Relaxed structures: Si0.78125Ge0.21875/Ge on Si0.5Ge0.5(110)

Each layer is strained to the substrate's lattice, and an alloy is one quasirandom cell.

A superlattice of the two layers (Ge78Si50), relaxed in r2SCAN:
128
Lattice="7.8362 0 0 0 11.082 0 0 0 31.5343" pbc="T T T"
Si 1.957 4.174 0.99
Si 5.879 4.202 0.962
Si 0.006 5.516 0.983
Si 3.912 5.519 0.974
Si 1.957 9.708 0.985
Si 5.878 9.739 0.964
Si 0.008 11.053 0.985
Si 3.91 11.058 0.988
Si 0.023 1.374 2.875
Si 3.895 1.404 2.86
Si 1.948 2.753 2.878
Ge 5.888 2.762 2.875
Si 0.022 6.898 2.888
Si 3.897 6.929 2.855
Si 1.951 8.274 2.859
Ge 5.887 8.296 2.877
Ge 3.934 0.019 4.813
Si 7.822 0.027 4.808
Si 1.93 4.117 4.808
Si 5.906 4.152 4.831
Si 0.012 5.522 4.817
Ge 3.907 5.5 4.779
Ge 1.927 9.681 4.808
Si 5.907 9.729 4.799
Si -0.001 1.395 6.742
Si 1.952 2.759 6.741
Si 5.883 2.769 6.746
Si 0.027 6.903 6.741
Ge 5.913 8.326 6.735
Si 3.918 1.42 6.761
Ge 3.892 6.932 6.754
Si 1.926 8.303 6.763
Si 5.884 4.181 8.636
Si 0.009 0 8.654
Si 1.952 4.148 8.657
Si 0.008 5.521 8.652
Si 3.911 5.504 8.673
Si 1.95 9.704 8.654
Si 5.884 9.751 8.658
Si 3.908 11.079 8.65
Si 3.893 1.398 10.549
Si 3.896 6.923 10.549
Si 1.952 8.279 10.544
Si 0.025 1.374 10.565
Si 1.949 2.753 10.566
Ge 5.887 2.76 10.567
Si 0.023 6.899 10.566
Ge 5.885 8.301 10.569
Ge 3.933 0.012 12.501
Si 7.823 0.018 12.492
Si 1.93 4.123 12.49
Si 5.906 4.161 12.518
Si 0.013 5.521 12.495
Ge 3.906 5.5 12.476
Ge 1.928 9.679 12.498
Si 5.907 9.731 12.494
Si 3.92 1.438 14.426
Si 7.833 1.407 14.403
Si 1.95 2.748 14.405
Si 5.885 2.759 14.412
Si 0.024 6.911 14.406
Ge 3.894 6.945 14.436
Si 1.924 8.289 14.44
Ge 5.915 8.312 14.413
Ge 0.003 0.046 16.38
Ge 3.914 0.036 16.373
Ge 1.952 4.119 16.377
Ge 5.885 4.124 16.383
Ge 3.917 5.535 16.415
Ge 0.002 5.559 16.379
Ge 1.951 9.685 16.379
Ge 5.883 9.704 16.409
Ge 0.003 1.375 18.422
Ge 3.915 1.37 18.417
Ge 1.959 2.788 18.419
Ge 5.877 2.784 18.419
Ge 0.001 6.917 18.408
Ge 3.917 6.912 18.425
Ge 1.96 8.334 18.412
Ge 5.876 8.331 18.421
Ge 0 0.012 20.439
Ge 3.918 0.013 20.44
Ge 1.96 4.15 20.438
Ge 5.876 4.148 20.437
Ge 0 5.56 20.433
Ge 3.918 5.56 20.448
Ge 1.959 9.684 20.439
Ge 5.877 9.684 20.445
Ge 0 1.375 22.458
Ge 3.918 1.377 22.459
Ge 1.958 2.787 22.458
Ge 5.878 2.786 22.457
Ge 0 6.916 22.458
Ge 3.918 6.918 22.467
Ge 1.959 8.326 22.461
Ge 5.877 8.326 22.464
Ge 0 0.017 24.481
Ge 3.917 0.017 24.48
Ge 1.959 4.145 24.481
Ge 5.877 4.146 24.479
Ge 0 5.556 24.481
Ge 3.918 5.555 24.483
Ge 1.959 9.687 24.481
Ge 5.877 9.689 24.481
Ge 0 1.376 26.504
Ge 3.918 1.377 26.502
Ge 1.958 2.788 26.504
Ge 5.878 2.787 26.499
Ge 0 6.915 26.504
Ge 3.918 6.917 26.502
Ge 1.959 8.328 26.502
Ge 5.877 8.328 26.5
Ge 3.919 0.02 28.525
Ge 7.835 0.02 28.529
Ge 1.959 4.145 28.529
Ge 5.877 4.139 28.524
Ge 3.92 5.559 28.523
Ge 7.834 5.56 28.53
Ge 1.959 9.687 28.523
Ge 5.877 9.683 28.522
Ge 0.003 1.365 30.566
Ge 3.915 1.361 30.563
Ge 1.96 2.797 30.563
Ge 5.876 2.795 30.561
Ge 0.002 6.91 30.565
Ge 3.916 6.905 30.556
Ge 1.961 8.34 30.555
Ge 5.875 8.34 30.557
